Relaxed structures: Pnma NiSi(111) on Fm-3m PbSe(100)

3 cells of NiSi(111) on 6 of PbSe(100), with [1-10] along [001]; the film is strained by +1.8% and −2.3% in the plane and +0.5% along its normal. The learned potential PET-MAD placed the film on the substrate, for up to three pairs of terminations. DFT then relaxed up to 6 Å on each side of the interface, with the rest of the substrate held and the rest of the film rigid, and the same atoms of each slab alone.

The strained slab of Pnma NiSi(111) alone (60 Ni and 60 Si atoms), relaxed in r2SCAN+rVV10:
120
Lattice="4.3452 4.3452 0 -13.0356 13.0356 0 0 0 25.6" pbc="T T F"
Si 3.516 4.31 7.011
Si -3.727 5.758 7.011
Si -6.623 11.551 7.011
Si -1.53 3.383 7.272
Si -0.454 5.738 7.339
Ni 0.53 7.843 7.282
Si -4.427 9.176 7.272
Ni -6.713 9.291 7.282
Si -3.351 11.531 7.338
Si -10.592 12.981 7.338
Si -7.323 14.97 7.273
Ni -9.609 15.085 7.282
Ni 1.747 5.579 7.566
Ni -5.495 7.027 7.567
Ni -8.391 12.821 7.566
Si 1.39 3.236 7.678
Si -1.507 9.029 7.678
Si -8.749 10.478 7.678
Ni -0.295 1.822 8.415
Ni -3.193 7.615 8.416
Ni -6.089 13.409 8.416
Ni -2.225 5.139 8.701
Ni -5.122 10.933 8.701
Ni -12.363 12.382 8.701
Si 0.296 8.036 9.466
Si -6.946 9.484 9.466
Si -9.842 15.278 9.466
Ni 0.105 5.721 9.69
Ni -7.137 7.17 9.69
Ni -10.034 12.963 9.69
Si 2.336 5.418 9.781
Si -4.907 6.866 9.781
Si -7.803 12.66 9.781
Si -1.025 3.574 9.855
Si -3.922 9.368 9.855
Si -6.819 15.161 9.855
Ni 1.197 3.293 10.049
Ni -1.7 9.087 10.049
Ni -8.942 10.535 10.049
Si 0.987 0.993 10.223
Si -1.91 6.787 10.223
Si -4.807 12.581 10.223
Ni 3.563 3.891 10.984
Ni -3.679 5.339 10.985
Ni -6.576 11.133 10.985
Ni -2.715 2.85 11.234
Ni -5.612 8.644 11.234
Ni -8.508 14.438 11.234
Si -0.165 5.777 11.95
Si -3.061 11.57 11.95
Si -10.303 13.019 11.95
Ni -0.383 3.472 12.176
Ni -3.28 9.266 12.176
Ni -10.522 10.714 12.176
Si 1.832 3.196 12.33
Si -1.065 8.989 12.33
Si -8.307 10.438 12.33
Si 2.871 5.658 12.385
Si -4.371 7.107 12.385
Si -7.268 12.9 12.385
Ni 0.739 1.033 12.538
Ni -2.158 6.827 12.538
Ni -5.055 12.62 12.538
Si -2.377 4.525 12.75
Si -5.273 10.319 12.75
Si -8.17 16.112 12.75
Ni 0.195 7.446 13.453
Ni -7.047 8.894 13.453
Ni -9.944 14.688 13.453
Ni 1.156 4.955 13.728
Ni -6.086 6.404 13.728
Ni -8.983 12.197 13.728
Si -0.622 3.537 14.46
Si -3.519 9.33 14.46
Si -10.761 10.779 14.46
Ni -0.832 1.224 14.657
Ni -3.729 7.018 14.657
Ni -6.626 12.811 14.657
Si -1.5 6.724 14.841
Si -4.396 12.518 14.841
Si -11.638 13.966 14.841
Si 2.429 3.436 14.867
Si -4.813 4.884 14.867
Si -7.71 10.678 14.867
Ni -2.6 4.583 15.041
Ni -5.497 10.376 15.041
Ni -8.393 16.17 15.041
Si 1.487 6.624 15.216
Si -5.755 8.072 15.216
Si -8.652 13.866 15.216
Ni -0.288 5.19 16.018
Ni -3.184 10.984 16.018
Ni -10.426 12.432 16.018
Ni 0.731 2.734 16.152
Ni -2.166 8.528 16.152
Ni -9.408 9.976 16.152
Si -1.122 1.295 16.938
Si -4.019 7.088 16.938
Si -6.916 12.882 16.938
Ni 2.991 3.317 17.113
Ni -4.251 4.765 17.113
Ni -7.148 10.559 17.113
Si -2.044 4.582 17.442
Ni 1.301 6.793 17.436
Si -0.931 7.034 17.421
Ni -5.941 8.242 17.436
Si -8.173 8.482 17.421
Si -4.941 10.376 17.442
Ni -8.837 14.035 17.436
Si -11.07 14.276 17.421
Si -7.838 16.169 17.442
Si 1.134 4.478 17.78
Si -1.762 10.271 17.78
Si -9.005 11.72 17.78
Ni -0.595 3.121 18.162
Ni -3.492 8.914 18.162
Ni -6.389 14.708 18.162
Ni 0.204 0.607 18.542
Ni -2.693 6.401 18.542
Ni -5.589 12.194 18.542
